Relaxed structures: monolayer MoSSe (S side down) on Pb(111)

The learned potential PET-MAD placed the sheet on the contact. DFT then relaxed the sheet and the contact's outer planes.

The sheet on a slab of the contact (Mo19Pb64S19Se19), relaxed in r2SCAN+rVV10:
121
Lattice="-1.6183 -14.0151 0 11.3283 -8.4091 0 0 0 28.9387" pbc="T T F"
Pb 7.282 -16.818 7.025
Pb 4.45 -14.716 7.025
Pb 7.687 -13.314 7.025
Pb 1.618 -12.614 7.025
Pb 4.855 -11.212 7.025
Pb -1.214 -10.511 7.025
Pb 8.092 -9.811 7.025
Pb 2.023 -9.11 7.025
Pb 5.26 -7.708 7.025
Pb -0.809 -7.008 7.025
Pb 8.496 -6.307 7.025
Pb 2.428 -5.606 7.025
Pb 5.664 -4.205 7.025
Pb -0.405 -3.504 7.025
Pb 2.832 -2.102 7.025
Pb 0 0 7.025
Pb 8.092 -18.687 9.752
Pb 5.26 -16.585 9.752
Pb 8.496 -15.183 9.752
Pb 2.428 -14.482 9.752
Pb 5.664 -13.081 9.752
Pb -0.405 -12.38 9.752
Pb 8.901 -11.679 9.752
Pb 2.832 -10.978 9.752
Pb 6.069 -9.577 9.752
Pb 0 -8.876 9.752
Pb 9.305 -8.175 9.752
Pb 3.237 -7.475 9.752
Pb 6.473 -6.073 9.752
Pb 0.405 -5.372 9.752
Pb 3.641 -3.971 9.752
Pb 0.809 -1.869 9.752
Pb 8.901 -20.555 12.733
Pb 6.069 -18.453 12.733
Pb 9.305 -17.052 12.733
Pb 3.237 -16.351 12.733
Pb 6.473 -14.949 12.733
Pb 0.405 -14.249 12.733
Pb 9.71 -13.548 12.733
Pb 3.641 -12.847 12.733
Pb 6.878 -11.446 12.733
Pb 0.809 -10.745 12.733
Pb 10.115 -10.044 12.733
Pb 4.046 -9.343 12.733
Pb 7.282 -7.942 12.733
Pb 1.214 -7.241 12.733
Pb 4.45 -5.84 12.733
Pb 1.618 -3.737 12.733
Pb 6.882 -20.318 15.496
Pb 4.072 -18.235 15.497
Pb 7.272 -16.802 15.492
Pb 1.211 -16.092 15.497
Pb 4.429 -14.73 15.498
Pb 7.696 -13.325 15.499
Pb 1.642 -12.624 15.498
Pb 4.856 -11.181 15.497
Pb -1.208 -10.499 15.499
Pb 8.092 -9.816 15.496
Pb 2.014 -9.126 15.492
Pb 11.302 -8.423 15.497
Pb 5.255 -7.706 15.496
Pb -0.809 -7.008 15.503
Pb 2.414 -5.607 15.499
Pb -0.386 -3.502 15.492
S 5.67 -18.238 18.725
S 8.906 -18.236 18.727
S 0.813 -15.431 18.734
S 4.048 -15.436 18.734
S 7.286 -15.432 18.727
S -0.805 -12.63 18.725
S 2.435 -12.631 18.734
S 5.669 -12.631 18.725
S 8.906 -12.632 18.727
S 0.813 -9.83 18.727
S 4.051 -9.826 18.725
S 7.285 -9.828 18.734
S 10.522 -9.828 18.725
S -0.805 -7.025 18.742
S 2.431 -7.025 18.727
S 5.67 -7.023 18.734
S 8.906 -7.026 18.734
S 0.816 -4.222 18.727
S 4.05 -4.222 18.725
Mo 8.907 -20.104 20.257
Mo 4.051 -17.305 20.258
Mo 7.286 -17.302 20.258
Mo -0.807 -14.499 20.258
Mo 2.432 -14.499 20.26
Mo 5.669 -14.499 20.258
Mo 8.902 -14.499 20.259
Mo 0.813 -11.697 20.258
Mo 4.053 -11.694 20.258
Mo 7.288 -11.698 20.257
Mo 10.525 -11.696 20.258
Mo -0.804 -8.897 20.259
Mo 2.432 -8.894 20.258
Mo 5.667 -8.894 20.259
Mo 8.906 -8.895 20.259
Mo 0.816 -6.088 20.259
Mo 4.049 -6.09 20.257
Mo 7.288 -6.089 20.259
Mo 2.433 -3.288 20.258
Se 5.669 -18.236 21.952
Se 8.905 -18.237 21.952
Se 0.812 -15.434 21.952
Se 4.051 -15.435 21.952
Se 7.286 -15.434 21.952
Se -0.805 -12.631 21.951
Se 2.433 -12.63 21.952
Se 5.669 -12.631 21.951
Se 8.906 -12.63 21.951
Se 0.815 -9.829 21.952
Se 4.05 -9.827 21.952
Se 7.287 -9.829 21.952
Se 10.524 -9.828 21.952
Se -0.805 -7.025 21.951
Se 2.432 -7.025 21.952
Se 5.668 -7.024 21.952
Se 8.906 -7.025 21.952
Se 0.814 -4.22 21.952
Se 4.05 -4.222 21.951

The sheet on a slab of the contact (Mo19Pb80S19Se19), relaxed in r2SCAN+rVV10:
137
Lattice="-1.6183 -14.0151 0 11.3283 -8.4091 0 0 0 31.7266" pbc="T T F"
Pb 8.901 -20.555 7.205
Pb 6.069 -18.453 7.205
Pb 9.305 -17.052 7.205
Pb 3.237 -16.351 7.205
Pb 6.473 -14.949 7.205
Pb 0.405 -14.249 7.205
Pb 9.71 -13.548 7.205
Pb 3.641 -12.847 7.205
Pb 6.878 -11.446 7.205
Pb 0.809 -10.745 7.205
Pb 10.115 -10.044 7.205
Pb 4.046 -9.343 7.205
Pb 7.282 -7.942 7.205
Pb 1.214 -7.241 7.205
Pb 4.45 -5.84 7.205
Pb 1.618 -3.737 7.205
Pb 7.282 -16.818 9.854
Pb 4.45 -14.716 9.854
Pb 7.687 -13.314 9.854
Pb 1.618 -12.614 9.854
Pb 4.855 -11.212 9.854
Pb -1.214 -10.511 9.854
Pb 8.092 -9.811 9.854
Pb 2.023 -9.11 9.854
Pb 5.26 -7.708 9.854
Pb -0.809 -7.008 9.854
Pb 8.496 -6.307 9.854
Pb 2.428 -5.606 9.854
Pb 5.664 -4.205 9.854
Pb -0.405 -3.504 9.854
Pb 2.832 -2.102 9.854
Pb 0 0 9.854
Pb 8.092 -18.687 12.752
Pb 5.26 -16.585 12.752
Pb 8.496 -15.183 12.752
Pb 2.428 -14.482 12.752
Pb 5.664 -13.081 12.752
Pb -0.405 -12.38 12.752
Pb 8.901 -11.679 12.752
Pb 2.832 -10.978 12.752
Pb 6.069 -9.577 12.752
Pb 0 -8.876 12.752
Pb 9.305 -8.175 12.752
Pb 3.237 -7.475 12.752
Pb 6.473 -6.073 12.752
Pb 0.405 -5.372 12.752
Pb 3.641 -3.971 12.752
Pb 0.809 -1.869 12.752
Pb 8.901 -20.555 15.574
Pb 6.069 -18.453 15.574
Pb 9.305 -17.052 15.574
Pb 3.237 -16.351 15.574
Pb 6.473 -14.949 15.574
Pb 0.405 -14.249 15.574
Pb 9.71 -13.548 15.574
Pb 3.641 -12.847 15.574
Pb 6.878 -11.446 15.574
Pb 0.809 -10.745 15.574
Pb 10.115 -10.044 15.574
Pb 4.046 -9.343 15.574
Pb 7.282 -7.942 15.574
Pb 1.214 -7.241 15.574
Pb 4.45 -5.84 15.574
Pb 1.618 -3.737 15.574
Pb 6.882 -20.318 18.272
Pb 10.109 -18.911 18.277
Pb 4.068 -18.223 18.273
Pb 7.274 -16.802 18.272
Pb 1.214 -16.107 18.273
Pb 4.445 -14.724 18.271
Pb 7.705 -13.312 18.278
Pb 1.631 -12.617 18.272
Pb 4.851 -11.195 18.274
Pb 8.095 -9.815 18.27
Pb 2.019 -9.13 18.27
Pb 11.317 -8.424 18.274
Pb 5.258 -7.708 18.271
Pb -0.804 -7.008 18.271
Pb 2.427 -5.619 18.278
Pb -0.381 -3.5 18.272
S 5.673 -18.236 21.426
S 8.908 -18.234 21.428
S 0.815 -15.429 21.436
S 4.051 -15.435 21.436
S 7.289 -15.43 21.428
S -0.802 -12.628 21.425
S 2.438 -12.63 21.436
S 5.672 -12.63 21.425
S 8.909 -12.63 21.428
S 0.814 -9.828 21.428
S 4.053 -9.824 21.426
S 7.287 -9.827 21.436
S 10.525 -9.827 21.426
S -0.802 -7.023 21.446
S 2.433 -7.024 21.428
S 5.673 -7.021 21.436
S 8.91 -7.026 21.436
S 0.819 -4.221 21.428
S 4.052 -4.221 21.425
Mo 8.91 -20.103 22.954
Mo 4.054 -17.305 22.956
Mo 7.288 -17.3 22.956
Mo -0.806 -14.497 22.956
Mo 2.435 -14.498 22.958
Mo 5.671 -14.498 22.955
Mo 8.905 -14.496 22.957
Mo 0.816 -11.695 22.955
Mo 4.056 -11.692 22.955
Mo 7.29 -11.697 22.954
Mo 10.528 -11.695 22.956
Mo -0.802 -8.896 22.957
Mo 2.434 -8.893 22.956
Mo 5.669 -8.891 22.957
Mo 8.909 -8.895 22.957
Mo 0.819 -6.087 22.957
Mo 4.051 -6.088 22.954
Mo 7.292 -6.087 22.957
Mo 2.435 -3.286 22.955
Se 8.906 -18.235 24.649
Se 0.814 -15.432 24.649
Se 4.053 -15.434 24.649
Se -0.802 -12.629 24.648
Se 2.436 -12.628 24.649
Se 5.672 -12.63 24.648
Se 8.909 -12.628 24.649
Se 0.817 -9.828 24.65
Se 7.288 -9.828 24.649
Se -0.802 -7.023 24.65
Se 2.435 -7.024 24.649
Se 5.671 -7.021 24.649
Se 8.91 -7.024 24.649
Se 4.052 -4.221 24.648
Se 5.672 -18.235 24.65
Se 7.288 -15.432 24.65
Se 4.052 -9.826 24.65
Se 10.526 -9.827 24.651
Se 0.817 -4.219 24.65
